Relaxed surfaces of MnInNi2 (Fm-3m)

Miller indices refer to the conventional cell with roughly a = 6.1 Å. A slab's termination, or an adsorbate's site, needn't be the most stable one. Unless it was free, the lattice is the bulk crystal's, which may come from another functional.

A (110) slab (4 In, 4 Mn and 8 Ni atoms, net moment 18.5 μB), relaxed in RPBE:
16
Lattice="4.3342 0 0 0 6.1295 0 0 0 20.8413" pbc="T T F"
In 0 3.065 6.812
Mn 0 0 7.213
Ni 2.167 1.629 7.356
Ni 2.167 4.501 7.356
Ni 0 1.61 9.221
Ni 0 4.519 9.221
In 2.167 0 9.391
Mn 2.167 3.065 9.411
Mn 0 0 11.43
In 0 3.065 11.451
Ni 2.167 1.455 11.621
Ni 2.167 4.675 11.621
Ni 0 1.436 13.485
Ni 0 4.694 13.485
Mn 2.167 3.065 13.628
In 2.167 0 14.029

A (110) slab with N added as an adsorbate (8 In, 8 Mn, 1 N and 16 Ni atoms, net moment 35.3 μB), relaxed in RPBE with the first 16 atoms held:
33
Lattice="4.3342 6.1295 0 -4.3342 6.1295 0 0 0 20.8413" pbc="T T F"
In 0 3.065 5.562
In 0 9.194 5.562
Mn 0 0 5.963
Mn 0 6.129 5.963
Ni -2.167 4.501 6.106
Ni 2.167 4.501 6.106
Ni -2.167 7.758 6.106
Ni 2.167 7.758 6.106
Ni 0 1.61 7.971
Ni 0 4.519 7.971
Ni 0 7.74 7.971
Ni 0 10.649 7.971
In -2.167 6.129 8.141
In 2.167 6.129 8.141
Mn -2.167 3.065 8.161
Mn 2.167 3.065 8.161
In 0.002 3.065 10.16
Mn 0.001 6.169 10.179
In 0.002 9.194 10.209
Mn 0.001 12.219 10.179
Ni -2.149 4.648 10.372
Ni 2.153 4.649 10.372
Ni -2.181 7.61 10.372
Ni 2.185 7.611 10.372
Ni 0.003 1.292 12.302
Ni 0.003 4.837 12.302
Ni 0.003 7.634 12.257
Ni 0.003 10.754 12.257
Mn -1.98 3.065 12.448
Mn 1.985 3.065 12.447
In -2.164 6.129 12.739
In 2.17 6.13 12.739
N 0 3.065 12.816

A (110) slab with O added as an adsorbate (8 In, 8 Mn, 16 Ni and 1 O atoms, net moment 35.7 μB), relaxed in RPBE with the first 16 atoms held:
33
Lattice="4.3342 6.1295 0 -4.3342 6.1295 0 0 0 20.8413" pbc="T T F"
In 0 3.065 5.562
In 0 9.194 5.562
Mn 0 0 5.963
Mn 0 6.129 5.963
Ni -2.167 4.501 6.106
Ni 2.167 4.501 6.106
Ni -2.167 7.758 6.106
Ni 2.167 7.758 6.106
Ni 0 1.61 7.971
Ni 0 4.519 7.971
Ni 0 7.74 7.971
Ni 0 10.649 7.971
In -2.167 6.129 8.141
In 2.167 6.129 8.141
Mn -2.167 3.065 8.161
Mn 2.167 3.065 8.161
In -0.008 3.065 10.185
Mn -0.004 6.129 10.198
Mn 4.331 6.129 10.198
In 0.014 9.194 10.201
Ni 2.157 4.632 10.337
Ni -2.177 7.627 10.337
Ni -2.169 4.666 10.372
Ni 2.166 7.593 10.372
Ni -0.036 7.584 12.238
Ni -0.036 10.805 12.238
Ni -0.086 1.422 12.312
Ni -0.086 4.708 12.312
Mn -2.147 9.194 12.396
Mn 2.131 9.194 12.43
In 2.1 6.076 12.718
In -2.234 6.182 12.718
O -0.501 3.065 13.235

A (110) slab with O added as an adsorbate (8 In, 8 Mn, 16 Ni and 1 O atoms, net moment 36.4 μB), relaxed in RPBE with the first 16 atoms held:
33
Lattice="4.3342 6.1295 0 -4.3342 6.1295 0 0 0 20.8413" pbc="T T F"
In 0 3.065 5.562
In 0 9.194 5.562
Mn 0 0 5.963
Mn 0 6.129 5.963
Ni -2.167 4.501 6.106
Ni 2.167 4.501 6.106
Ni -2.167 7.758 6.106
Ni 2.167 7.758 6.106
Ni 0 1.61 7.971
Ni 0 4.519 7.971
Ni 0 7.74 7.971
Ni 0 10.649 7.971
In -2.167 6.129 8.141
In 2.167 6.129 8.141
Mn -2.167 3.065 8.161
Mn 2.167 3.065 8.161
In 0 3.065 10.162
Mn 0 6.166 10.176
In 0 9.194 10.215
Mn 0 12.223 10.176
Ni -2.147 4.641 10.371
Ni 2.147 4.641 10.371
Ni -2.187 7.618 10.371
Ni 2.187 7.618 10.371
Ni 0 1.3 12.248
Ni 0 4.83 12.248
Ni 0 7.619 12.253
Ni 0 10.769 12.253
Mn -2.003 3.065 12.492
Mn 2.003 3.065 12.492
In -2.167 6.129 12.746
In 2.167 6.129 12.746
O 0 3.065 13.096

A (110) slab (8 In, 8 Mn and 16 Ni atoms, net moment 36.7 μB), relaxed in RPBE with the first 16 atoms held:
32
Lattice="4.3342 6.1295 0 -4.3342 6.1295 0 0 0 20.8413" pbc="T T F"
In 0 3.065 5.562
In 0 9.194 5.562
Mn 0 0 5.963
Mn 0 6.129 5.963
Ni -2.167 4.501 6.106
Ni 2.167 4.501 6.106
Ni -2.167 7.758 6.106
Ni 2.167 7.758 6.106
Ni 0 1.61 7.971
Ni 0 4.519 7.971
Ni 0 7.74 7.971
Ni 0 10.649 7.971
In -2.167 6.129 8.141
In 2.167 6.129 8.141
Mn -2.167 3.065 8.161
Mn 2.167 3.065 8.161
Mn 0 -0.001 10.172
In 0 3.065 10.205
Mn 0 6.13 10.172
In 0 9.194 10.204
Ni -2.165 4.681 10.376
Ni 2.165 4.681 10.376
Ni -2.169 7.578 10.376
Ni 2.169 7.578 10.376
Ni 0 1.422 12.232
Ni 0 4.707 12.232
Ni 0 7.552 12.23
Ni 0 10.837 12.23
Mn -2.168 3.065 12.377
Mn 2.168 3.065 12.377
In -2.167 6.129 12.788
In 2.167 6.129 12.788
